Relaxed structures: β-Al1.5In0.5O3/β-Al1.5Ga0.5O3 on β-Al0.5Ga1.5O3(−201)

Each layer is strained to the substrate's lattice, and an alloy is one ordered cell. In a superlattice, the layers' middles were held while the interfaces relaxed.

A superlattice of the two layers (Al36Ga6In6O72), relaxed in r2SCAN:
120
Lattice="14.5983 0 0 0 3.007 0 5.8288 0 27.7193" pbc="T T T"
O 13.097 0 0.843
O 5.528 1.504 0.876
O 3.237 0 0.963
O 10.792 1.504 0.975
O 7.987 0 1.24
O 0.852 1.504 1.196
Al 14.644 0 1.678
Ga 7.111 1.504 1.772
Al 3.394 0 2.767
Ga 10.735 1.504 2.831
O 9.791 0 3.345
O 2.595 1.504 3.296
O 14.754 0 3.49
O 4.994 0 3.569
O 7.355 1.504 3.613
O 12.408 1.504 3.563
Al 8.332 0 4.549
Al 13.091 0 4.483
Al 1.127 1.504 4.502
Al 5.681 1.504 4.543
O 1.827 0 5.433
O 6.666 0 5.532
O 9.019 1.504 5.482
O 14.034 1.504 5.46
O 11.613 0 5.662
O 4.23 1.504 5.725
Al 3.418 0 6.216
Ga 10.702 1.504 6.218
Al 6.801 0 7.33
Ga 14.115 1.504 7.329
O 5.989 1.504 7.822
O 13.203 0 7.884
O 3.552 0 8.015
O 8.391 0 8.114
O 10.783 1.504 8.087
O 15.798 1.504 8.065
Al 16.484 0 8.998
Al 4.537 1.504 9.004
Al 9.091 1.504 9.045
Al 11.725 0 9.064
O 2.864 1.504 9.934
O 5.225 0 9.977
O 12.408 1.504 9.984
O 10.063 0 10.057
O 15.025 0 10.201
O 7.624 1.504 10.251
Ga 14.082 1.504 10.716
Al 6.825 0 10.78
Ga 3.107 1.504 11.775
Al 10.172 0 11.868
O 16.83 0 12.307
O 9.366 1.504 12.35
O 6.981 0 12.583
O 14.025 1.504 12.571
O 11.72 0 12.704
O 4.69 1.504 12.671
Al 5.34 0 13.61
In 15.192 0 13.621
Al 7.971 1.504 13.592
Al 12.389 1.504 13.649
O 8.652 0 14.526
O 6.278 1.504 14.574
O 13.318 0 14.711
O 16.012 1.504 14.781
O 3.861 0 14.859
O 10.98 1.504 14.85
Al 10.224 0 15.385
Al 17.63 1.504 15.384
Al 6.387 1.504 16.351
Al 13.593 0 16.503
O 5.649 0 16.914
O 7.978 1.504 17.027
O 12.84 1.504 17.004
O 10.539 0 17.168
O 17.481 1.504 17.17
O 15.136 0 17.371
Al 11.471 1.504 18.22
In 3.971 0 18.266
In 8.662 0 18.273
Al 15.784 1.504 18.312
O 12.116 0 19.182
O 9.819 1.504 19.312
O 16.707 0 19.386
O 4.679 1.504 19.488
O 14.405 1.504 19.554
O 7.029 0 19.674
Al 13.654 0 20.081
Al 6.246 1.504 20.19
Al 9.801 1.504 21.076
Al 16.992 0 21.185
O 9.018 0 21.592
O 16.24 1.504 21.712
O 11.368 1.504 21.778
O 13.939 0 21.88
O 6.228 1.504 21.955
O 18.529 0 22.084
In 7.385 0 22.993
In 12.076 0 23
Al 14.861 1.504 22.954
Al 19.174 1.504 23.046
O 15.509 0 23.895
O 5.508 0 24.098
O 13.165 1.504 24.096
O 8.069 1.504 24.239
O 17.806 1.504 24.262
O 10.398 0 24.352
Al 17.052 0 24.763
Al 9.66 1.504 24.916
Al 5.823 0 25.881
Al 13.015 1.504 25.882
O 12.186 0 26.407
O 19.665 1.504 26.416
O 14.634 1.504 26.486
O 17.327 0 26.555
O 7.396 0 26.74
O 9.769 1.504 26.692
In 15.454 0 27.645
Al 18.257 1.504 27.617
Al 10.707 0 27.656
Al 8.076 1.504 27.674
